Relaxed structures from a DFT study of interstitial H at the Si core of the basal 30° Shockley partial in SiC (P63mc)

They can include metastable forms and reference structures, such as a clean host or a free molecule. Learned potentials proposed many of the starting structures, and made any amorphous part.

The defect in the dipole's cell (C448HSi448, charge +2), relaxed in r2SCAN:
897
Lattice="19.1785 -20.1684 -0.681 18.2296 20.1684 0.7312 0 0 12.3107" pbc="T T T"
Si 11.868 0.268 0.047
Si 20.816 -2.201 0.134
C 15.393 -0.33 0.087
C 17.272 -17.958 0.192
Si 20.837 -17.332 0.196
C 20.889 -15.442 0.25
C 20.896 -5.353 0.243
Si 19.104 -4.73 0.231
C 19.051 -2.834 0.159
C 24.434 -2.799 0.186
Si 15.49 -2.218 0.193
Si 26.211 -2.148 0.195
C 15.554 -15.435 0.285
Si 19.116 -14.808 0.26
C 19.142 -12.914 0.291
C 24.502 -12.926 0.315
Si 15.587 -12.288 0.325
Si 20.927 -12.29 0.292
C 15.593 -10.404 0.325
C 20.933 -10.398 0.303
Si 17.37 -9.773 0.303
Si 22.714 -9.764 0.324
C 17.361 -7.879 0.285
C 22.706 -7.861 0.318
Si 15.582 -7.262 0.3
Si 20.918 -7.246 0.285
C 15.561 -5.376 0.272
Si 13.781 -4.756 0.313
Si 24.473 -4.7 0.279
C 13.74 -2.862 0.276
Si 10.25 -2.317 0.336
C 13.807 -12.905 0.364
C 10.257 -10.392 0.427
C 26.288 -10.403 0.385
Si 12.037 -9.775 0.376
C 12.033 -7.893 0.357
Si 10.253 -7.286 0.418
Si 26.284 -7.216 0.392
C 10.249 -5.414 0.422
C 26.281 -5.299 0.359
Si 28.071 -9.77 0.451
C 28.066 -7.855 0.477
Si 8.478 -4.785 0.496
Si 29.894 -4.702 0.542
C 8.487 -2.906 0.535
C 31.672 -5.349 0.595
C 29.935 -2.795 0.601
Si 5 -2.221 0.649
Si 8.668 0.251 0.592
C 3.221 -2.845 0.665
Si 31.753 -2.196 0.687
C 5.075 -0.327 0.749
C 31.862 -0.298 0.835
Si 3.326 0.314 0.778
Si 35.424 0.321 0.837
Si 30.134 0.357 0.913
C 3.427 2.203 0.874
Si 7.051 2.789 0.938
C 8.848 2.116 0.989
C 30.202 2.241 1.025
Si 33.744 2.847 0.961
C 7.091 4.686 0.996
Si 5.304 5.339 0.965
Si 7.112 7.86 1.041
Si 28.488 2.955 1.144
Si 10.698 5.298 1.122
Si 32.021 5.376 1.069
C 10.69 7.212 1.124
H 27.568 0.519 1.171
C 28.483 4.807 1.164
Si 26.706 5.42 1.242
C 26.709 7.294 1.232
Si 12.472 7.853 1.206
Si 28.487 7.906 1.173
C 12.464 9.754 1.216
Si 24.926 10.399 1.227
C 24.929 12.28 1.223
Si 12.472 12.921 1.247
C 25.006 2.258 1.318
C 12.497 4.685 1.259
C 23.183 4.752 1.323
Si 16.076 5.35 1.328
Si 21.402 5.374 1.343
C 16.052 7.246 1.283
C 21.384 7.264 1.309
Si 17.827 7.876 1.304
Si 23.153 7.897 1.285
C 17.818 9.765 1.292
C 23.15 9.776 1.265
Si 14.248 10.389 1.261
Si 19.596 10.398 1.292
C 14.252 12.291 1.281
C 19.603 12.292 1.299
Si 17.827 12.913 1.308
Si 23.158 12.907 1.27
C 17.853 14.804 1.339
C 23.174 14.791 1.301
Si 16.082 15.436 1.338
Si 21.41 15.43 1.337
Si 25.082 0.369 1.434
C 14.34 2.19 1.423
C 19.705 2.215 1.429
Si 12.523 2.788 1.354
Si 17.915 2.838 1.428
Si 23.219 2.868 1.374
C 17.865 4.726 1.359
C 16.134 17.333 1.399
Si 17.925 17.962 1.416
C 23.361 -0.297 1.53
Si 19.804 0.321 1.536
C 18.004 19.858 1.496
C 18.058 -0.322 1.575
Si 14.451 0.3 1.6
C 19.933 -17.96 1.721
Si 18.17 -17.328 1.739
C 16.392 -2.846 1.732
C 21.732 -2.821 1.695
Si 18.148 -2.21 1.686
Si 23.502 -2.186 1.691
C 12.662 -0.351 1.694
C 18.217 -15.44 1.794
Si 16.449 -14.804 1.824
Si 21.794 -14.815 1.798
C 21.82 -12.916 1.829
Si 18.254 -12.29 1.835
C 18.26 -10.402 1.84
Si 20.04 -9.769 1.839
C 14.694 -7.881 1.848
C 20.03 -7.872 1.825
Si 18.247 -7.254 1.817
C 18.224 -5.365 1.781
C 23.581 -5.335 1.82
Si 16.44 -4.74 1.794
Si 21.781 -4.72 1.776
C 27.202 -2.718 1.82
Si 12.827 -2.232 1.806
C 16.472 -12.913 1.855
Si 12.925 -12.275 1.913
Si 23.607 -12.294 1.851
C 12.927 -10.399 1.906
C 23.61 -10.396 1.869
Si 14.703 -9.772 1.867
Si 25.394 -9.762 1.914
C 25.387 -7.848 1.92
Si 12.913 -7.266 1.884
Si 23.597 -7.233 1.862
C 12.893 -5.379 1.867
Si 11.113 -4.758 1.944
Si 27.19 -4.661 1.904
Si 9.364 -9.774 1.975
C 9.362 -7.899 1.962
Si 7.589 -7.277 2.022
Si 28.965 -7.227 2.033
C 7.598 -5.401 2.045
C 11.066 -2.832 1.95
C 28.975 -5.316 2.05
Si 5.838 -4.751 2.105
Si 7.666 -2.257 2.115
Si 29.046 -2.169 2.147
Si 32.582 -4.725 2.158
C 5.877 -2.856 2.163
C 32.632 -2.825 2.224
Si 2.35 -2.209 2.214
C 7.827 -0.367 2.195
Si 34.434 -2.203 2.264
C 2.422 -0.314 2.294
Si 0.669 0.319 2.317
Si 6.027 0.289 2.278
C 34.519 -0.307 2.362
Si 32.765 0.33 2.399
C 6.127 2.175 2.445
Si 4.345 2.821 2.43
C 29.262 -0.286 2.466
C 32.846 2.218 2.494
C 4.396 4.713 2.488
Si 9.781 2.73 2.619
Si 31.1 2.866 2.568
C 9.791 4.647 2.626
C 31.126 4.75 2.613
Si 8.001 5.311 2.56
C 8.008 7.222 2.585
Si 27.646 0.544 2.669
C 27.616 2.364 2.729
Si 29.371 5.417 2.693
C 29.376 7.292 2.701
Si 9.793 7.849 2.653
C 9.787 9.756 2.679
Si 11.569 10.391 2.745
Si 25.838 2.925 2.838
C 25.827 4.79 2.802
Si 13.394 5.33 2.799
Si 24.051 5.399 2.847
C 13.375 7.231 2.76
C 18.721 7.255 2.85
C 24.043 7.281 2.821
Si 15.154 7.866 2.81
Si 20.492 7.885 2.846
Si 25.817 7.905 2.778
C 15.144 9.759 2.806
C 20.486 9.77 2.829
C 25.815 9.777 2.758
Si 16.925 10.393 2.828
Si 22.261 10.402 2.809
C 11.569 12.301 2.771
C 16.931 12.291 2.842
C 22.268 12.29 2.811
Si 15.153 12.913 2.83
Si 20.495 12.913 2.839
C 11.607 2.137 2.896
C 22.357 2.229 2.932
C 15.19 4.714 2.867
C 20.527 4.735 2.894
Si 18.743 5.361 2.89
C 15.178 14.807 2.861
C 20.517 14.801 2.87
Si 18.749 15.434 2.887
C 18.797 17.329 2.945
C 26.045 -0.258 3.031
Si 22.445 0.336 3.049
C 17.037 2.206 2.976
Si 15.238 2.825 2.95
Si 20.574 2.849 2.954
C 15.402 -0.334 3.132
C 20.701 -0.312 3.092
Si 17.148 0.311 3.089
C 19.049 -2.834 3.239
Si 20.813 -2.201 3.214
C 17.272 -17.957 3.268
Si 20.838 -17.332 3.272
C 20.889 -15.443 3.327
Si 19.116 -14.809 3.337
C 15.562 -5.376 3.346
C 20.895 -5.354 3.322
Si 19.103 -4.73 3.309
C 13.741 -2.867 3.332
C 24.445 -2.79 3.265
Si 15.49 -2.222 3.258
Si 26.231 -2.144 3.296
Si 11.791 0.258 3.294
C 15.554 -15.434 3.362
C 13.807 -12.903 3.441
C 19.142 -12.914 3.369
C 24.5 -12.923 3.392
Si 15.587 -12.287 3.401
Si 20.927 -12.29 3.369
C 15.593 -10.404 3.4
C 20.932 -10.398 3.381
Si 17.37 -9.773 3.38
Si 22.714 -9.765 3.402
C 12.033 -7.893 3.434
C 17.362 -7.879 3.361
C 22.705 -7.863 3.396
Si 15.583 -7.262 3.377
Si 20.917 -7.246 3.363
C 26.282 -5.3 3.436
Si 13.782 -4.758 3.385
Si 24.476 -4.696 3.357
C 10.257 -10.39 3.505
C 26.288 -10.403 3.462
Si 12.037 -9.774 3.452
Si 28.071 -9.77 3.528
Si 10.253 -7.287 3.486
Si 26.285 -7.215 3.469
C 10.248 -5.416 3.492
C 28.067 -7.855 3.554
Si 8.476 -4.791 3.585
Si 29.895 -4.705 3.625
C 8.474 -2.917 3.646
Si 10.23 -2.315 3.596
C 31.672 -5.351 3.674
C 3.222 -2.845 3.737
C 29.936 -2.804 3.691
Si 5.001 -2.221 3.718
Si 31.753 -2.194 3.772
C 5.085 -0.327 3.793
Si 3.331 0.313 3.836
Si 8.594 0.266 3.84
C 31.871 -0.297 3.932
Si 35.425 0.321 3.914
C 3.43 2.202 3.949
Si 30.134 0.356 4.017
Si 7.037 2.805 4.023
Si 33.744 2.848 4.038
Si 5.301 5.344 4.043
C 8.813 2.14 4.085
C 30.21 2.244 4.112
C 7.083 4.696 4.076
Si 32.022 5.377 4.147
Si 7.112 7.86 4.119
C 10.218 -0.506 4.158
Si 28.487 2.95 4.248
C 28.488 4.81 4.247
Si 10.699 5.298 4.196
C 10.691 7.212 4.2
C 12.503 4.689 4.33
Si 26.71 5.421 4.323
C 26.709 7.295 4.31
Si 12.473 7.852 4.283
Si 28.487 7.908 4.25
C 12.465 9.754 4.293
C 23.15 9.776 4.343
Si 14.248 10.389 4.339
Si 24.926 10.4 4.304
C 24.929 12.281 4.3
Si 12.472 12.92 4.325
Si 23.158 12.908 4.345
C 24.992 2.26 4.398
Si 12.536 2.798 4.426
C 17.863 4.725 4.437
C 23.18 4.754 4.401
Si 16.074 5.349 4.406
Si 21.401 5.375 4.421
C 16.051 7.245 4.361
C 21.383 7.265 4.387
Si 17.827 7.876 4.382
Si 23.152 7.898 4.362
C 17.818 9.765 4.369
Si 19.596 10.398 4.37
C 14.253 12.291 4.359
C 19.603 12.292 4.377
Si 17.827 12.913 4.386
C 17.853 14.804 4.417
C 23.175 14.792 4.373
Si 16.082 15.436 4.415
Si 21.41 15.43 4.412
Si 25.085 0.371 4.527
C 14.357 2.192 4.495
C 19.703 2.214 4.508
Si 17.913 2.836 4.506
Si 23.216 2.869 4.452
C 16.134 17.333 4.475
Si 17.925 17.962 4.493
C 23.352 -0.293 4.594
Si 19.796 0.32 4.615
C 18.004 19.858 4.574
C 18.041 -0.321 4.655
Si 14.535 0.299 4.662
C 19.936 -17.961 4.798
Si 18.171 -17.329 4.816
C 16.381 -2.843 4.81
C 21.731 -2.822 4.771
Si 18.141 -2.21 4.764
Si 23.5 -2.18 4.766
C 12.845 -0.366 4.751
C 18.217 -15.44 4.871
Si 16.449 -14.804 4.902
Si 21.791 -14.811 4.876
C 16.471 -12.912 4.932
C 21.818 -12.914 4.907
Si 18.254 -12.29 4.913
Si 23.607 -12.294 4.93
C 18.26 -10.402 4.918
C 23.61 -10.396 4.948
Si 14.709 -9.777 4.945
Si 20.039 -9.769 4.917
C 14.706 -7.893 4.925
C 20.029 -7.872 4.903
Si 18.246 -7.254 4.895
Si 23.597 -7.233 4.938
C 12.927 -5.418 4.944
C 18.221 -5.364 4.859
C 23.581 -5.336 4.895
Si 16.435 -4.738 4.872
Si 21.782 -4.72 4.853
C 27.197 -2.735 4.902
Si 12.873 -2.26 4.88
Si 12.927 -12.271 4.991
C 12.929 -10.395 4.984
Si 25.394 -9.762 4.992
C 9.365 -7.891 5.04
C 25.388 -7.848 4.998
Si 12.93 -7.286 4.961
Si 11.153 -4.837 5.019
Si 27.188 -4.666 4.985
C 11.167 -3.008 5.02
Si 9.366 -9.77 5.053
Si 7.588 -7.278 5.101
Si 28.965 -7.229 5.111
C 7.59 -5.405 5.125
C 28.973 -5.322 5.129
Si 5.828 -4.757 5.184
Si 32.585 -4.727 5.236
C 5.845 -2.87 5.243
Si 7.603 -2.25 5.197
Si 29.024 -2.155 5.221
C 32.639 -2.829 5.301
Si 2.357 -2.209 5.292
Si 34.437 -2.203 5.341
C 7.617 -0.357 5.294
C 2.44 -0.314 5.37
C 34.532 -0.308 5.44
Si 0.677 0.318 5.394
Si 5.93 0.306 5.37
C 29.16 -0.261 5.506
Si 32.784 0.331 5.473
C 6.102 2.189 5.525
Si 4.335 2.833 5.511
C 32.853 2.22 5.573
Si 31.106 2.869 5.643
C 4.389 4.721 5.566
Si 8.003 5.311 5.636
Si 9.8 2.743 5.687
C 9.797 4.654 5.702
C 31.129 4.754 5.692
C 8.008 7.223 5.663
Si 9.793 7.849 5.731
C 27.591 2.376 5.782
Si 29.376 5.428 5.767
C 13.374 7.229 5.839
C 29.379 7.3 5.778
C 9.787 9.755 5.757
C 25.816 9.78 5.836
Si 11.57 10.391 5.823
C 11.569 12.3 5.849
C 10.244 -0.515 5.899
Si 25.834 2.934 5.905
C 15.189 4.713 5.948
C 25.821 4.799 5.879
Si 13.392 5.327 5.88
Si 24.048 5.403 5.924
C 18.721 7.255 5.927
C 24.042 7.285 5.899
Si 15.153 7.865 5.888
Si 20.492 7.885 5.924
Si 25.817 7.907 5.855
C 15.143 9.758 5.884
C 20.486 9.77 5.907
Si 16.925 10.393 5.906
Si 22.262 10.403 5.887
C 16.932 12.29 5.919
C 22.269 12.292 5.888
Si 15.153 12.912 5.907
Si 20.496 12.914 5.916
C 15.18 14.806 5.939
C 20.519 14.802 5.947
C 11.638 2.155 5.956
C 22.357 2.229 6.01
Si 15.234 2.824 6.031
Si 20.574 2.848 6.032
C 20.527 4.735 5.971
Si 18.744 5.361 5.968
Si 18.751 15.435 5.965
C 18.8 17.33 6.022
C 25.947 -0.285 6.057
Si 22.448 0.336 6.12
Si 27.588 0.557 6.143
C 17.034 2.206 6.058
C 15.393 -0.33 6.242
C 20.703 -0.313 6.168
Si 11.868 0.268 6.203
Si 17.143 0.312 6.186
C 17.274 -17.958 6.347
C 19.05 -2.835 6.314
C 24.431 -2.801 6.343
Si 15.49 -2.218 6.348
Si 20.814 -2.202 6.29
Si 20.837 -17.332 6.351
C 15.555 -15.434 6.441
C 20.888 -15.442 6.405
Si 19.115 -14.809 6.416
C 19.142 -12.914 6.447
Si 20.927 -12.29 6.448
C 17.362 -7.879 6.441
Si 20.918 -7.246 6.44
C 15.561 -5.375 6.427
C 20.895 -5.354 6.399
Si 19.103 -4.73 6.386
Si 24.472 -4.7 6.435
C 13.74 -2.862 6.431
Si 26.206 -2.143 6.358
C 13.807 -12.902 6.52
C 24.502 -12.926 6.47
Si 15.587 -12.287 6.481
C 15.593 -10.403 6.481
C 20.933 -10.398 6.459
C 26.288 -10.403 6.54
Si 12.038 -9.773 6.531
Si 17.37 -9.772 6.458
Si 22.714 -9.764 6.48
C 12.033 -7.892 6.512
C 22.705 -7.861 6.474
Si 15.582 -7.261 6.455
Si 26.284 -7.216 6.548
C 26.279 -5.301 6.515
Si 13.781 -4.756 6.468
Si 10.25 -2.317 6.491
C 10.257 -10.389 6.583
Si 28.071 -9.77 6.606
C 28.066 -7.856 6.632
Si 10.253 -7.286 6.573
C 10.249 -5.413 6.577
Si 8.478 -4.785 6.652
Si 29.896 -4.703 6.697
C 8.487 -2.906 6.69
Si 8.668 0.251 6.748
C 31.673 -5.351 6.751
C 3.221 -2.845 6.821
C 29.941 -2.801 6.755
Si 5 -2.221 6.804
Si 31.757 -2.194 6.842
C 5.075 -0.327 6.904
Si 3.326 0.314 6.933
C 31.881 -0.297 6.988
Si 35.427 0.321 6.993
C 3.427 2.203 7.029
Si 30.148 0.348 7.061
C 8.848 2.116 7.144
Si 7.051 2.789 7.094
Si 33.746 2.847 7.116
Si 5.304 5.339 7.12
C 30.204 2.244 7.179
C 7.091 4.686 7.152
Si 32.023 5.378 7.225
Si 7.112 7.86 7.196
Si 28.485 2.978 7.298
C 28.492 4.83 7.319
Si 10.698 5.298 7.277
C 10.69 7.212 7.279
Si 28.488 7.909 7.328
C 12.497 4.685 7.414
Si 26.71 5.425 7.397
C 16.052 7.246 7.439
C 26.709 7.299 7.387
Si 12.472 7.853 7.361
Si 23.152 7.898 7.44
C 12.465 9.754 7.371
C 17.818 9.765 7.447
C 23.149 9.776 7.421
Si 14.248 10.388 7.416
Si 19.596 10.398 7.447
Si 24.926 10.4 7.383
C 14.253 12.29 7.436
C 24.929 12.28 7.379
Si 12.473 12.92 7.403
Si 23.158 12.907 7.425
C 24.997 2.253 7.474
Si 12.523 2.788 7.509
Si 23.218 2.867 7.529
C 17.864 4.726 7.514
C 23.181 4.753 7.479
Si 16.075 5.35 7.483
Si 21.401 5.374 7.499
C 21.384 7.264 7.465
Si 17.827 7.876 7.459
C 19.603 12.292 7.454
Si 17.828 12.913 7.463
C 17.853 14.804 7.494
C 23.174 14.791 7.456
Si 16.082 15.436 7.493
Si 21.41 15.43 7.492
Si 25.068 0.356 7.598
C 14.34 2.19 7.578
C 19.703 2.215 7.585
Si 17.914 2.838 7.583
C 16.135 17.333 7.554
Si 17.925 17.962 7.571
C 18.055 -0.322 7.731
C 23.341 -0.298 7.687
Si 19.801 0.32 7.691
C 18.006 19.858 7.651
Si 18.147 -2.211 7.841
Si 23.497 -2.184 7.846
C 12.662 -0.351 7.849
Si 14.451 0.3 7.756
C 19.933 -17.96 7.876
Si 18.17 -17.328 7.895
C 18.217 -15.44 7.949
C 18.224 -5.365 7.936
Si 16.44 -4.74 7.949
Si 21.78 -4.72 7.932
C 16.391 -2.847 7.887
C 21.728 -2.823 7.851
Si 16.45 -14.804 7.98
Si 21.794 -14.815 7.953
C 16.472 -12.913 8.01
C 21.819 -12.916 7.984
Si 18.254 -12.29 7.99
Si 23.607 -12.294 8.007
C 18.26 -10.402 7.996
C 23.61 -10.396 8.025
Si 14.704 -9.771 8.023
Si 20.04 -9.769 7.994
C 14.695 -7.88 8.003
C 20.03 -7.872 7.981
Si 12.913 -7.266 8.039
Si 18.247 -7.254 7.973
Si 23.597 -7.233 8.017
C 12.894 -5.379 8.023
C 23.58 -5.335 7.976
C 27.207 -2.721 7.972
Si 12.828 -2.232 7.962
Si 12.926 -12.272 8.069
C 12.929 -10.397 8.062
Si 9.364 -9.774 8.13
Si 25.394 -9.762 8.07
C 9.362 -7.899 8.118
C 25.387 -7.849 8.076
Si 11.113 -4.758 8.1
Si 27.191 -4.66 8.059
C 11.066 -2.832 8.106
Si 7.589 -7.277 8.178
Si 28.966 -7.228 8.188
C 7.598 -5.401 8.201
C 28.975 -5.319 8.204
Si 5.838 -4.75 8.261
Si 32.583 -4.726 8.313
C 5.877 -2.856 8.319
Si 7.666 -2.257 8.271
Si 29.053 -2.164 8.293
C 7.827 -0.367 8.35
C 32.635 -2.826 8.38
Si 2.35 -2.209 8.37
Si 34.436 -2.203 8.419
C 2.422 -0.314 8.45
Si 6.026 0.289 8.433
C 34.525 -0.307 8.519
Si 0.669 0.319 8.473
Si 27.638 0.552 8.504
C 29.276 -0.293 8.602
Si 32.772 0.33 8.552
C 6.127 2.175 8.6
C 32.85 2.219 8.649
Si 4.345 2.821 8.586
C 4.395 4.713 8.643
Si 31.102 2.867 8.716
Si 8.001 5.311 8.715
C 8.008 7.222 8.74
Si 9.781 2.73 8.775
C 9.791 4.647 8.781
C 31.128 4.752 8.769
Si 29.375 5.426 8.847
Si 9.793 7.849 8.808
C 9.787 9.755 8.835
C 27.621 2.372 8.859
C 13.375 7.231 8.915
C 29.378 7.299 8.859
Si 25.817 7.906 8.932
C 25.815 9.778 8.914
Si 11.569 10.391 8.9
C 11.569 12.3 8.927
Si 25.849 2.923 8.979
C 15.19 4.714 9.023
C 20.526 4.736 9.049
C 25.827 4.792 8.954
Si 13.394 5.33 8.955
Si 18.743 5.362 9.046
Si 24.052 5.4 9
C 18.721 7.255 9.005
C 24.043 7.282 8.976
Si 15.154 7.866 8.966
Si 20.492 7.885 9.001
C 15.144 9.759 8.961
C 20.486 9.77 8.985
Si 16.925 10.393 8.984
Si 22.261 10.402 8.965
C 16.932 12.291 8.997
C 22.268 12.29 8.966
Si 15.153 12.913 8.985
Si 20.495 12.913 8.994
C 15.179 14.807 9.016
C 20.517 14.801 9.025
Si 18.749 15.434 9.043
C 11.607 2.137 9.052
C 17.037 2.206 9.132
C 22.353 2.229 9.087
Si 15.237 2.825 9.106
Si 20.572 2.849 9.109
C 18.797 17.329 9.101
C 20.694 -0.313 9.249
C 26.056 -0.247 9.157
Si 17.148 0.311 9.245
Si 22.435 0.336 9.201
C 15.402 -0.334 9.287
C 17.272 -17.958 9.425
Si 20.838 -17.332 9.427
C 19.048 -2.835 9.395
C 24.448 -2.788 9.418
Si 15.49 -2.222 9.413
Si 20.811 -2.201 9.369
Si 26.234 -2.125 9.435
Si 11.792 0.257 9.449
C 15.554 -15.435 9.518
C 20.889 -15.443 9.482
Si 19.116 -14.809 9.493
C 19.142 -12.914 9.524
C 24.5 -12.923 9.547
Si 20.927 -12.29 9.525
C 20.932 -10.398 9.536
Si 17.37 -9.773 9.535
C 17.362 -7.88 9.517
Si 15.583 -7.262 9.532
Si 20.917 -7.246 9.518
C 15.562 -5.376 9.502
C 20.895 -5.354 9.478
Si 13.782 -4.758 9.54
Si 19.103 -4.731 9.465
Si 24.478 -4.694 9.511
C 13.741 -2.867 9.487
C 13.807 -12.904 9.598
Si 15.587 -12.288 9.557
C 15.593 -10.404 9.556
C 26.288 -10.403 9.618
Si 12.037 -9.774 9.607
Si 22.714 -9.765 9.558
C 12.033 -7.893 9.589
C 22.705 -7.863 9.552
Si 10.253 -7.287 9.641
Si 26.285 -7.215 9.624
C 10.248 -5.416 9.647
C 26.282 -5.3 9.59
C 10.257 -10.39 9.661
Si 28.071 -9.77 9.684
C 28.067 -7.855 9.709
Si 8.476 -4.791 9.74
C 31.673 -5.351 9.828
Si 29.896 -4.707 9.777
C 8.474 -2.917 9.801
C 29.939 -2.807 9.841
Si 10.23 -2.315 9.751
C 3.222 -2.845 9.893
Si 5.001 -2.221 9.873
Si 31.754 -2.193 9.925
C 5.085 -0.327 9.948
Si 3.331 0.313 9.991
Si 8.594 0.266 9.995
C 31.871 -0.296 10.082
Si 35.425 0.321 10.071
Si 30.131 0.355 10.134
C 3.43 2.202 10.104
C 8.813 2.14 10.241
Si 7.037 2.805 10.179
Si 33.744 2.847 10.193
C 7.083 4.696 10.231
Si 5.301 5.344 10.199
C 10.218 -0.506 10.314
C 30.211 2.241 10.26
Si 32.022 5.377 10.302
Si 7.112 7.86 10.274
Si 28.491 2.95 10.365
C 28.488 4.81 10.398
Si 10.699 5.298 10.352
C 10.691 7.212 10.355
Si 12.473 7.852 10.438
Si 28.488 7.908 10.407
C 12.465 9.753 10.449
C 24.992 2.261 10.544
C 12.503 4.689 10.485
Si 26.711 5.42 10.472
C 16.051 7.245 10.517
C 21.384 7.265 10.542
C 26.71 7.295 10.465
Si 17.826 7.876 10.537
Si 23.153 7.898 10.517
C 17.818 9.765 10.525
C 23.15 9.776 10.498
Si 14.249 10.388 10.494
Si 19.596 10.398 10.525
Si 24.926 10.4 10.46
C 14.253 12.29 10.514
C 19.603 12.292 10.533
C 24.929 12.281 10.455
Si 12.473 12.92 10.48
Si 17.827 12.913 10.541
Si 23.158 12.908 10.5
C 23.175 14.792 10.529
Si 25.077 0.37 10.641
Si 12.536 2.798 10.581
Si 23.216 2.87 10.602
C 17.863 4.725 10.592
C 23.18 4.755 10.555
Si 16.074 5.349 10.561
Si 21.401 5.375 10.575
C 17.853 14.804 10.572
Si 16.082 15.436 10.571
Si 21.41 15.43 10.567
C 16.134 17.333 10.632
Si 17.925 17.962 10.649
C 23.349 -0.294 10.743
C 14.357 2.192 10.65
C 19.703 2.215 10.664
Si 17.913 2.836 10.662
C 18.004 19.858 10.731
C 18.04 -0.321 10.812
Si 14.535 0.299 10.818
Si 19.795 0.32 10.771
C 21.732 -2.822 10.926
Si 18.141 -2.21 10.92
Si 23.501 -2.18 10.917
C 12.845 -0.366 10.906
C 19.936 -17.961 10.954
Si 18.171 -17.329 10.972
C 18.217 -15.44 11.027
Si 21.791 -14.811 11.032
C 18.221 -5.364 11.015
Si 16.435 -4.738 11.028
Si 21.782 -4.72 11.008
C 16.381 -2.843 10.966
Si 12.873 -2.26 11.036
Si 16.449 -14.805 11.057
C 16.472 -12.912 11.088
C 21.818 -12.914 11.062
Si 12.925 -12.274 11.147
Si 18.254 -12.29 11.068
Si 23.607 -12.294 11.085
C 12.928 -10.398 11.14
C 18.26 -10.402 11.073
C 23.61 -10.396 11.103
Si 14.708 -9.778 11.1
Si 20.039 -9.769 11.072
Si 25.394 -9.761 11.147
C 14.705 -7.894 11.08
C 20.029 -7.872 11.059
Si 12.93 -7.287 11.117
Si 18.245 -7.254 11.051
Si 23.597 -7.233 11.093
C 12.927 -5.418 11.1
C 23.582 -5.334 11.05
Si 27.188 -4.667 11.136
C 27.199 -2.735 11.051
Si 9.366 -9.77 11.208
C 9.365 -7.891 11.196
C 25.388 -7.847 11.153
Si 11.153 -4.838 11.174
C 11.167 -3.008 11.175
Si 7.588 -7.279 11.257
Si 28.966 -7.229 11.266
C 7.59 -5.405 11.281
C 28.974 -5.321 11.283
Si 5.828 -4.757 11.339
Si 32.584 -4.727 11.39
C 5.845 -2.87 11.398
Si 2.357 -2.209 11.447
Si 7.603 -2.25 11.352
Si 29.025 -2.172 11.364
C 7.617 -0.357 11.45
C 32.636 -2.828 11.457
Si 34.436 -2.204 11.497
C 2.439 -0.314 11.526
Si 0.677 0.318 11.55
Si 5.93 0.306 11.525
C 29.167 -0.273 11.636
C 34.525 -0.308 11.597
Si 32.775 0.331 11.626
C 6.103 2.189 11.681
C 32.85 2.219 11.729
Si 4.335 2.833 11.666
C 4.389 4.721 11.722
Si 9.8 2.743 11.842
Si 31.104 2.867 11.792
C 31.127 4.75 11.847
Si 8.003 5.311 11.792
C 8.008 7.223 11.818
C 27.594 2.367 11.915
C 9.797 4.654 11.858
Si 29.373 5.42 11.921
C 29.377 7.293 11.936
Si 9.793 7.849 11.886
C 9.787 9.756 11.912
Si 27.576 0.546 11.974
C 25.823 4.796 12.032
Si 13.392 5.327 12.036
C 13.374 7.229 11.994
Si 15.153 7.865 12.044
Si 25.817 7.905 12.01
C 15.143 9.758 12.039
C 25.816 9.779 11.991
Si 11.57 10.391 11.978
Si 22.262 10.402 12.042
C 11.569 12.3 12.004
C 22.269 12.291 12.044
C 10.244 -0.515 12.054
C 11.638 2.155 12.111
Si 25.828 2.934 12.051
C 15.189 4.713 12.104
C 20.528 4.735 12.127
Si 18.744 5.361 12.123
Si 24.048 5.402 12.078
C 18.721 7.255 12.083
C 24.043 7.283 12.054
Si 20.493 7.885 12.079
C 20.486 9.77 12.062
Si 16.925 10.393 12.061
C 16.931 12.29 12.075
Si 15.153 12.913 12.063
Si 20.496 12.914 12.072
C 15.179 14.806 12.094
C 20.519 14.802 12.103
Si 18.75 15.435 12.12
C 25.953 -0.282 12.185
C 17.034 2.206 12.213
C 22.361 2.229 12.165
Si 15.234 2.824 12.187
Si 20.575 2.848 12.187
C 18.8 17.33 12.178
C 20.709 -0.312 12.325
Si 17.144 0.312 12.342
Si 22.455 0.337 12.273
